Relaxed structures from a DFT study of P on As's site at the antiphase boundary on (110) in AlAs (F-43m)

They can include metastable forms and reference structures, such as a clean host or a free molecule. Learned potentials proposed many of the starting structures, and made any amorphous part.

A guest at one site (Al108As107P), relaxed in r2SCAN:
216
Lattice="0 11.3577 0 -12.0466 0 0 0 0 36.3408" pbc="T T T"
Al -10.039 3.057 0.906
Al -6.023 3.057 0.906
Al -2.008 3.057 0.906
As -8.031 4.476 0.891
As -4.016 4.476 0.891
As 0 4.476 0.891
Al -10.039 8.736 0.906
Al -6.024 8.736 0.906
Al -2.008 8.736 0.906
As -8.031 10.155 0.891
As -4.016 10.155 0.891
As 0 10.155 0.891
Al -8.031 0.22 2.891
Al -4.016 0.219 2.891
Al 0 0.22 2.891
As -10.039 1.637 2.927
As -6.023 1.637 2.926
As -2.008 1.637 2.926
Al -8.031 5.899 2.89
Al -4.016 5.899 2.89
Al 0 5.898 2.89
As -10.039 7.316 2.926
As -6.024 7.316 2.926
As -2.008 7.316 2.926
Al -10.039 3.078 4.934
Al -6.023 3.078 4.932
Al -2.008 3.078 4.932
As -8.031 4.484 4.884
As -4.016 4.484 4.883
As 0 4.483 4.884
Al -10.039 8.757 4.932
Al -6.024 8.757 4.933
Al -2.008 8.757 4.933
As -8.031 10.163 4.885
As -4.016 10.162 4.884
As 0 10.163 4.885
As -10.039 1.545 6.9
As -6.023 1.545 6.896
As -2.008 1.544 6.896
As -10.039 7.222 6.896
As -6.024 7.223 6.896
As -2.008 7.222 6.897
Al -8.031 0.085 6.989
Al -4.016 0.084 6.988
Al 0 0.085 6.989
Al -8.031 5.762 6.988
Al -4.016 5.762 6.988
Al 0 5.762 6.988
Al -8.031 4.175 8.97
Al -4.015 4.176 8.971
Al -0.001 4.174 8.971
Al -8.031 9.854 8.97
Al -4.015 9.853 8.969
Al 0 9.854 8.97
As -10.039 2.715 9.068
As -6.023 2.715 9.062
As -2.009 2.714 9.062
As -10.039 8.394 9.061
As -6.024 8.394 9.062
As -2.008 8.393 9.062
Al -10.039 1.181 11.035
Al -6.022 1.179 11.025
Al -2.009 1.178 11.025
Al -10.039 6.861 11.024
Al -6.026 6.862 11.027
Al -2.006 6.861 11.027
As -8.032 5.454 11.074
As -4.016 5.458 11.074
As 0.001 5.454 11.074
As -8.031 11.133 11.074
As -4.016 11.128 11.075
As 0 11.133 11.074
As -10.039 2.62 13.047
As -6.024 2.621 13.028
As -2.008 2.621 13.028
As -10.039 8.301 13.031
As -6.03 8.3 13.037
As -2.001 8.299 13.037
Al -12.045 4.038 13.065
Al -8.033 4.038 13.065
Al -4.016 4.037 13.063
Al -12.042 9.724 13.071
Al -8.036 9.725 13.071
Al -4.016 9.711 13.069
Al -6.024 1.2 15.048
Al -2.008 1.2 15.048
Al -10.039 6.876 15.046
Al -10.039 1.236 15.097
As -12.039 5.447 15.071
As -8.039 5.447 15.072
As -4.016 5.459 15.061
Al -6.03 6.87 15.052
Al -2.002 6.87 15.052
As -4.016 11.139 15.062
As -12.037 11.153 15.07
As -8.041 11.153 15.07
P -10.039 2.62 17.06
As -6.034 2.621 17.06
As -1.997 2.622 17.06
Al -11.999 4.003 17.06
Al -8.079 4.002 17.06
Al -4.016 4.039 17.06
As -10.039 8.298 17.06
As -6.026 8.297 17.06
As -2.006 8.297 17.06
Al -8.032 9.721 17.06
Al -4.016 9.715 17.06
Al 0 9.721 17.06
Al -10.039 1.236 19.023
As -12.038 5.447 19.049
As -8.04 5.447 19.048
As -12.037 11.153 19.05
As -8.04 11.153 19.05
Al -6.023 1.2 19.072
Al -2.008 1.2 19.072
As -4.016 5.459 19.058
Al -10.039 6.876 19.073
Al -6.03 6.87 19.067
Al -2.002 6.869 19.067
As -4.016 11.139 19.057
Al -12.042 9.724 21.048
Al -8.037 9.725 21.048
As -10.039 2.62 21.073
As -6.024 2.621 21.092
As -2.008 2.621 21.091
Al -12.045 4.038 21.055
Al -8.033 4.038 21.055
Al -4.016 4.037 21.057
As -10.039 8.301 21.089
As -6.031 8.299 21.083
As -2.001 8.299 21.083
Al -4.016 9.71 21.051
As -8.032 5.454 23.047
As -4.016 5.458 23.046
As 0.001 5.454 23.046
As -8.031 11.133 23.045
As -4.016 11.128 23.044
As 0 11.133 23.045
Al -10.039 1.181 23.084
Al -6.022 1.178 23.095
Al -2.009 1.178 23.095
Al -10.039 6.861 23.096
Al -6.026 6.862 23.093
Al -2.006 6.861 23.092
As -10.039 2.715 25.052
As -6.023 2.714 25.058
As -2.009 2.713 25.058
Al -8.031 4.174 25.15
Al -4.015 4.176 25.149
Al -0.001 4.174 25.149
As -10.039 8.394 25.059
As -6.024 8.394 25.058
As -2.008 8.393 25.058
Al -8.031 9.854 25.15
Al 0 9.854 25.15
Al -4.015 9.853 25.15
Al -8.031 0.085 27.131
Al -4.016 0.084 27.132
Al 0 0.084 27.131
Al -8.031 5.762 27.132
Al -4.016 5.762 27.132
Al 0 5.762 27.132
As -10.039 1.545 27.219
As -6.023 1.544 27.224
As -2.008 1.544 27.224
As -10.039 7.222 27.224
As -6.024 7.223 27.223
As -2.008 7.222 27.223
Al -10.039 3.078 29.185
Al -6.023 3.078 29.188
Al -2.008 3.078 29.188
As -8.031 4.483 29.236
As -4.016 4.484 29.236
As 0 4.483 29.236
Al -10.039 8.757 29.188
Al -6.024 8.757 29.187
Al -2.008 8.757 29.187
As -8.031 10.163 29.235
As -4.016 10.162 29.236
As 0 10.163 29.235
Al -8.031 0.22 31.229
Al -4.016 0.219 31.229
Al 0 0.219 31.229
As -10.039 1.637 31.192
As -6.023 1.637 31.194
As -2.008 1.637 31.194
Al -8.031 5.898 31.23
Al -4.016 5.899 31.23
Al 0 5.898 31.229
As -10.039 7.316 31.194
As -6.024 7.316 31.194
As -2.008 7.316 31.193
Al -10.039 3.057 33.213
Al -6.023 3.057 33.214
Al -2.008 3.057 33.214
As -8.031 4.476 33.229
As -4.016 4.476 33.229
As 0 4.476 33.229
Al -10.039 8.736 33.214
Al -6.024 8.736 33.214
Al -2.008 8.736 33.214
As -8.031 10.155 33.229
As -4.016 10.155 33.229
As 0 10.155 33.229
Al -8.031 0.218 35.23
Al -4.016 0.217 35.23
Al 0 0.218 35.23
As -10.039 1.639 35.23
As -6.023 1.639 35.23
As -2.008 1.639 35.23
Al -8.031 5.896 35.23
Al -4.016 5.896 35.23
Al 0 5.896 35.23
As -10.039 7.318 35.23
As -6.024 7.318 35.23
As -2.008 7.317 35.23
